Relaxed point defects in NiO2 (P-3m1)

Each is one defect in a periodic cell, named by the atoms that it adds and removes. Nearby atoms may have rearranged, and its site needn't be the most stable one. Unless it was free, the lattice is the bulk crystal's, which may come from another functional.

Cu in place of one Ni atom (CuNi23O48, charge +1), loosely relaxed in HSE06:
72
Lattice="-8.3156 -4.801 0 0 -9.6021 0 -5.5438 0 8.6697" pbc="T T T"
Ni -6.922 -11.989 0.009
Ni -8.315 -9.603 0.013
Ni -5.543 -9.601 0.012
Ni -2.786 -9.604 0.015
Ni -6.92 -7.216 0.015
Ni -4.159 -7.202 0.012
Ni -1.391 -7.187 0.011
Cu -8.316 -4.802 0.015
Ni -5.527 -4.801 0.011
Ni -2.77 -4.8 0.012
Ni -4.155 -2.4 0.012
Ni -1.395 -2.412 0.017
O -8.314 -12.79 0.939
O -6.929 -10.406 0.933
O -4.158 -10.4 0.936
O -8.315 -8.008 0.939
O -5.545 -8.001 0.937
O -2.775 -7.998 0.935
O -6.918 -5.605 0.942
O -4.159 -5.599 0.933
O -1.386 -5.604 0.934
O -5.54 -3.197 0.933
O -2.77 -3.201 0.937
O -1.398 -0.805 0.949
O -9.699 -13.603 3.424
O -8.317 -11.206 3.421
O -5.544 -11.203 3.415
O -9.7 -8.801 3.42
O -6.93 -8.802 3.417
O -4.155 -8.802 3.416
O -8.315 -6.4 3.423
O -5.545 -6.398 3.417
O -2.77 -6.402 3.421
O -6.93 -4.001 3.422
O -4.157 -4.001 3.418
O -2.764 -1.598 3.418
Ni -9.702 -12.002 4.349
Ni -11.087 -9.601 4.344
Ni -8.315 -9.601 4.344
Ni -5.542 -9.601 4.34
Ni -9.7 -7.201 4.347
Ni -6.929 -7.201 4.344
Ni -4.157 -7.202 4.342
Ni -11.088 -4.799 4.345
Ni -8.315 -4.801 4.35
Ni -5.544 -4.8 4.345
Ni -6.928 -2.4 4.345
Ni -4.158 -2.4 4.34
O -11.093 -12.803 5.274
O -9.701 -10.4 5.271
O -6.928 -10.4 5.266
O -11.089 -8 5.267
O -8.312 -8.003 5.273
O -5.543 -8.002 5.267
O -9.703 -5.6 5.272
O -6.928 -5.601 5.272
O -4.159 -5.601 5.268
O -8.315 -3.198 5.273
O -5.541 -3.196 5.27
O -4.159 -0.799 5.266
O -12.461 -13.599 7.751
O -11.087 -11.203 7.759
O -8.317 -11.205 7.758
O -12.473 -8.799 7.76
O -9.697 -8.804 7.76
O -6.939 -8.798 7.755
O -11.083 -6.405 7.757
O -8.312 -6.403 7.76
O -5.543 -6.396 7.753
O -9.701 -4.002 7.759
O -6.927 -3.996 7.761
O -5.543 -1.612 7.759

Cu in place of one Ni atom (CuNi23O48, atomic moments summing to 0.9 μB), relaxed in HSE06:
72
Lattice="-8.3156 -4.801 0 0 -9.6021 0 -5.5438 0 8.6697" pbc="T T T"
Ni -6.924 -11.998 0.003
Ni -8.311 -9.605 0
Ni -6.908 -7.214 0.018
Ni -4.153 -7.203 0
Cu -8.313 -4.803 0.005
Ni -5.524 -4.813 0.019
Ni -2.767 -4.8 -0.001
Ni -4.154 -2.402 -0.001
Ni -1.386 -2.407 -0.001
O -8.335 -12.784 0.916
O -6.93 -10.407 0.926
O -4.16 -10.408 0.924
O -8.314 -8.007 0.93
O -5.529 -8.018 0.93
O -2.775 -8.002 0.92
O -4.137 -5.605 0.93
O -1.382 -5.595 0.926
O -5.536 -3.199 0.932
O -2.767 -3.197 0.923
O -1.406 -0.793 0.912
O -6.824 -5.663 0.988
O -9.702 -13.604 3.411
O -8.316 -11.205 3.411
O -5.545 -11.202 3.411
O -9.702 -8.803 3.41
O -6.93 -8.803 3.41
O -4.157 -8.802 3.412
O -8.316 -6.401 3.409
O -5.541 -6.403 3.414
O -2.771 -6.403 3.413
O -6.93 -4.001 3.411
O -4.158 -4.001 3.411
O -2.773 -1.599 3.409
Ni -9.702 -12.003 4.336
Ni -8.317 -9.602 4.334
Ni -5.544 -9.602 4.334
Ni -9.703 -7.201 4.332
Ni -6.93 -7.201 4.334
Ni -4.157 -7.202 4.338
Ni -8.316 -4.801 4.335
Ni -5.544 -4.801 4.335
Ni -2.772 -4.801 4.335
Ni -6.93 -2.401 4.335
Ni -4.159 -2.399 4.334
Ni -2.773 0 4.335
O -11.088 -12.804 5.261
O -9.703 -10.402 5.259
O -6.931 -10.402 5.258
O -11.089 -8 5.257
O -8.319 -8 5.254
O -5.545 -8.002 5.259
O -9.703 -5.601 5.257
O -6.931 -5.601 5.258
O -4.159 -5.6 5.259
O -8.316 -3.201 5.259
O -5.544 -3.199 5.259
O -4.159 -0.799 5.259
O -11.087 -11.213 7.745
O -8.314 -11.206 7.736
O -12.472 -8.81 7.743
O -9.715 -8.802 7.74
O -7.026 -8.745 7.688
O -8.322 -6.391 7.738
O -5.541 -6.402 7.74
O -9.695 -3.999 7.744
O -6.921 -3.998 7.746
O -12.449 -13.615 7.766
O -11.079 -6.406 7.753
O -5.518 -1.62 7.761
Ni -11.087 -9.609 8.668
Ni -8.329 -9.594 8.653
Ni -6.945 -7.194 8.656

Cu in place of one Ni atom (CuNi23O48, charge -1, atomic moments summing to 1.9 μB), loosely relaxed in HSE06:
72
Lattice="-8.3156 -4.801 0 0 -9.6021 0 -5.5438 0 8.6697" pbc="T T T"
Ni -6.926 -11.993 0
Ni -2.783 -9.602 0
Ni -4.16 -7.2 -0.001
Ni -1.391 -7.192 0.001
Ni -2.773 -4.8 -0.001
O -8.317 -12.711 0.949
O -6.931 -10.386 0.931
O -4.173 -10.407 0.93
O -8.317 -8.004 0.927
O -5.534 -8.008 0.929
O -2.777 -7.998 0.929
O -6.853 -5.645 0.946
O -4.147 -5.607 0.93
O -1.388 -5.585 0.931
O -5.542 -3.198 0.928
O -2.786 -3.207 0.93
O -1.466 -0.845 0.948
O -9.703 -13.603 3.408
O -8.313 -11.199 3.412
O -5.544 -11.202 3.414
O -9.703 -8.802 3.411
O -6.929 -8.802 3.414
O -4.159 -8.802 3.413
O -8.316 -6.402 3.408
O -5.541 -6.405 3.413
O -2.773 -6.401 3.411
O -6.93 -4.001 3.409
O -4.158 -4.001 3.412
O -2.777 -1.601 3.414
Ni -9.702 -12.002 4.331
Ni -8.317 -9.6 4.335
Ni -5.544 -9.602 4.337
Ni -2.773 -9.601 4.334
Ni -9.703 -7.201 4.332
Ni -6.931 -7.201 4.334
Ni -4.157 -7.202 4.336
Ni -8.316 -4.801 4.331
Ni -5.545 -4.802 4.332
Ni -2.772 -4.801 4.334
Ni -6.93 -2.401 4.334
Ni -4.161 -2.401 4.337
O -11.084 -12.801 5.255
O -9.703 -10.402 5.256
O -6.932 -10.402 5.258
O -11.089 -8.001 5.256
O -8.32 -7.997 5.255
O -5.545 -8 5.26
O -9.703 -5.6 5.254
O -6.932 -5.6 5.254
O -4.159 -5.601 5.256
O -8.317 -3.201 5.253
O -5.547 -3.204 5.256
O -4.159 -0.799 5.26
O -12.396 -13.556 7.72
O -11.076 -11.194 7.737
O -8.32 -11.204 7.739
O -12.474 -8.816 7.737
O -9.715 -8.794 7.738
O -7.009 -8.756 7.722
O -11.084 -6.403 7.738
O -8.329 -6.394 7.738
O -5.544 -6.398 7.74
O -9.689 -3.994 7.739
O -6.931 -4.016 7.738
O -5.545 -1.69 7.718
Ni -9.703 -12.001 8.669
Ni -11.089 -9.601 8.669
Cu -5.545 -9.601 8.668
Ni -12.47 -7.208 8.667
Ni -11.08 -4.801 8.667
Ni -5.545 -4.8 8.669
Ni -6.935 -2.408 8.668
